Relaxed structures from a DFT study of these cases:
- bulk polar (Pca21) ZrO2; stress-free
- bulk fcc Rh; stress-free
- a shorted capacitor of polar (Pca21) ZrO2 (001) between Rh(111) electrodes; 8 cation planes thick, fcc Rh strained to fit the film, abrupt single-domain model

They can include metastable forms, forms that only their symmetry keeps from distorting, and reference structures, such as a clean host or a free molecule. Many lattices were held, and may come from another functional. Learned potentials proposed many of the starting structures, and made any amorphous part.

A periodic stack of film and electrode (96 O, 65 Rh and 48 Zr atoms), relaxed in r2SCAN+rVV10 with its third lattice vector free:
209
Lattice="5.2694 5.0591 0 -5.2694 10.1181 0 -1.9897 3.2858 31.8477" pbc="T T T"
Zr -2.748 7.8 0.043
Zr -0.096 15.034 0.003
Zr -0.25 10.101 0.083
O -1.935 6.003 0.641
O 3.381 5.988 0.645
O 0.708 6.64 0.558
O -1.954 11.088 0.611
O 0.724 1.602 0.664
O 0.725 11.795 0.717
O 1.361 9.051 1.087
O -1.268 3.559 1.196
O 1.373 4.035 1.245
O -1.257 13.714 1.236
O -3.897 9.086 1.328
O -1.306 8.698 1.352
Zr 0.154 2.608 2.51
Zr -2.507 5.002 2.461
Zr 2.799 4.967 2.535
Zr 0.139 7.648 2.491
Zr 0.162 12.735 2.548
Zr -2.506 10.05 2.602
O 1.934 6.704 3.131
O -0.713 5.95 3.152
O 4.569 5.961 3.2
O -3.334 6.69 3.219
O -0.705 11.004 3.172
O -3.343 11.785 3.206
O -1.433 3.614 3.736
O 1.2 9.054 3.702
O 1.217 4.008 3.772
O -1.417 8.644 3.818
O -4.045 9.065 3.82
O -1.414 13.716 3.787
Zr 2.455 7.682 5.03
Zr -0.192 4.969 5.05
Zr -2.816 7.682 5.095
Zr -0.175 10.021 5.057
Zr -2.822 12.748 5.079
Zr -0.187 15.094 5.088
O 0.665 1.647 5.722
O -1.961 5.952 5.721
O 3.287 5.954 5.701
O 0.661 6.709 5.677
O -1.971 11.003 5.695
O 0.657 11.762 5.718
O -1.257 3.584 6.296
O 1.371 4.014 6.317
O -1.249 8.661 6.333
O -3.893 9.063 6.339
O 1.388 9.059 6.282
O -1.26 13.712 6.327
Zr 0.148 2.627 7.601
Zr -2.484 4.973 7.591
Zr 2.781 4.975 7.605
Zr 0.152 7.675 7.591
Zr -2.48 10.036 7.608
Zr 0.153 12.74 7.611
O -0.69 5.941 8.229
O 4.576 5.945 8.231
O -3.324 6.712 8.232
O 1.942 6.712 8.23
O -0.695 11.005 8.24
O -3.327 11.777 8.233
O -1.412 3.591 8.846
O 1.222 9.066 8.837
O 1.224 4.008 8.856
O -1.408 8.646 8.857
O -4.041 9.068 8.864
O -1.41 13.712 8.86
Zr -0.19 4.973 10.133
Zr -2.821 7.687 10.139
Zr 2.449 7.684 10.128
Zr -0.186 10.031 10.133
Zr -2.821 12.742 10.134
Zr -0.184 15.093 10.135
O -1.992 5.928 10.738
O 3.281 5.933 10.746
O 0.646 6.724 10.74
O -1.993 10.988 10.741
O -4.624 11.787 10.748
O 0.641 11.79 10.738
O -1.268 3.582 11.392
O 1.368 4.016 11.394
O -1.267 8.643 11.392
O -3.904 9.077 11.4
O 1.369 9.067 11.383
O -1.266 13.704 11.397
Zr 0.151 7.664 12.649
Zr 0.163 2.623 12.66
Zr -2.482 4.98 12.654
Zr 2.794 4.975 12.653
Zr -2.479 10.05 12.659
Zr 0.157 12.737 12.66
O -0.652 5.879 13.202
O -3.28 6.773 13.191
O 1.983 6.752 13.218
O -0.642 10.947 13.195
O -3.282 11.834 13.217
O -0.652 16.026 13.231
O -1.393 3.557 13.943
O 1.249 4.034 13.947
O -1.387 8.622 13.93
O -4.017 9.093 13.944
O 1.241 9.085 13.922
O -1.383 13.706 13.947
Zr -0.234 4.945 15.175
Zr -2.85 7.685 15.158
Zr 2.409 7.676 15.153
Zr -0.215 10.01 15.153
Zr -2.831 12.78 15.189
Zr -0.187 15.119 15.173
O -2.059 10.925 15.542
O -2.112 5.823 15.558
O 0.532 6.777 15.562
O -4.675 11.893 15.615
O 0.564 11.856 15.558
O 3.236 5.895 15.658
O -1.382 3.504 16.542
O 1.303 4.119 16.512
O -1.384 8.609 16.488
O 1.255 9.031 16.487
O -3.98 9.12 16.518
O -1.297 13.71 16.503
Zr -2.5 10.159 17.549
Zr -2.581 5.016 17.568
Zr 0.059 7.549 17.565
Zr 0.138 12.627 17.565
Zr -5.068 12.754 17.615
Zr -2.425 15.162 17.626
O -0.667 5.665 17.844
O -3.196 6.931 17.821
O -0.507 10.729 17.788
O -3.039 12.11 17.762
O 1.917 6.794 17.932
O -5.74 10.885 17.917
Rh -2.428 12.369 19.845
Rh -1.066 5.432 19.942
Rh -0.366 10.802 19.943
Rh 1.368 6.611 20.022
Rh -3.17 6.954 19.955
Rh 1.678 9.269 20.034
Rh -4.898 11.14 20.004
Rh -1.545 2.737 20.077
Rh -0.753 8.153 20.065
Rh -2.821 9.616 20.104
Rh 0.043 13.572 20.093
Rh -4.385 13.946 20.083
Rh -1.986 15.034 20.23
Rh -0.902 12.25 22.133
Rh -2.06 4.157 22.209
Rh 0.388 5.317 22.23
Rh -1.675 6.818 22.181
Rh 0.752 7.986 22.244
Rh 1.149 10.739 22.184
Rh -3.323 11.108 22.209
Rh -5.332 12.657 22.23
Rh 2.816 6.471 22.286
Rh -3.717 8.357 22.271
Rh -1.273 9.574 22.264
Rh -2.914 13.791 22.273
Rh -0.443 15.008 22.348
Rh -0.56 4.004 24.389
Rh -2.577 5.572 24.404
Rh -0.136 6.745 24.43
Rh 2.29 7.924 24.438
Rh -2.165 8.294 24.412
Rh 0.272 9.465 24.419
Rh -1.762 11.013 24.423
Rh 0.648 12.16 24.411
Rh -3.798 12.573 24.442
Rh -1.374 13.707 24.427
Rh -3.38 15.299 24.436
Rh -4.182 9.85 24.488
Rh -0.943 16.474 24.469
Rh -1.043 5.47 26.561
Rh 1.372 6.643 26.603
Rh -3.056 7.044 26.605
Rh -0.623 8.223 26.623
Rh -0.235 10.929 26.643
Rh -2.279 12.431 26.589
Rh -6.741 12.868 26.616
Rh 0.169 13.625 26.586
Rh -4.304 13.976 26.633
Rh -1.866 15.211 26.617
Rh 1.783 9.41 26.673
Rh -2.69 9.726 26.726
Rh -4.716 11.276 26.705
Rh 0.447 5.279 28.731
Rh -1.485 6.923 28.721
Rh -0.761 12.33 28.739
Rh -1.945 4.249 28.768
Rh -1.115 9.672 28.832
Rh -5.258 12.751 28.817
Rh -2.805 13.93 28.779
Rh -0.339 15.086 28.829
Rh -2.443 16.614 28.786
Rh 0.908 8.143 28.853
Rh -3.537 8.492 28.9
Rh -3.183 11.181 28.886
Rh 1.322 10.845 28.958
O -1.255 13.77 30.164
O -3.844 7.19 30.547
O 1.764 7.181 30.557
O -1.068 6.957 30.685
O -5.86 12.424 30.717
O -3.115 11.779 30.797
Zr 0.442 6.02 31.808
Zr -2.224 8.193 31.795
Zr 0.487 10.889 31.831
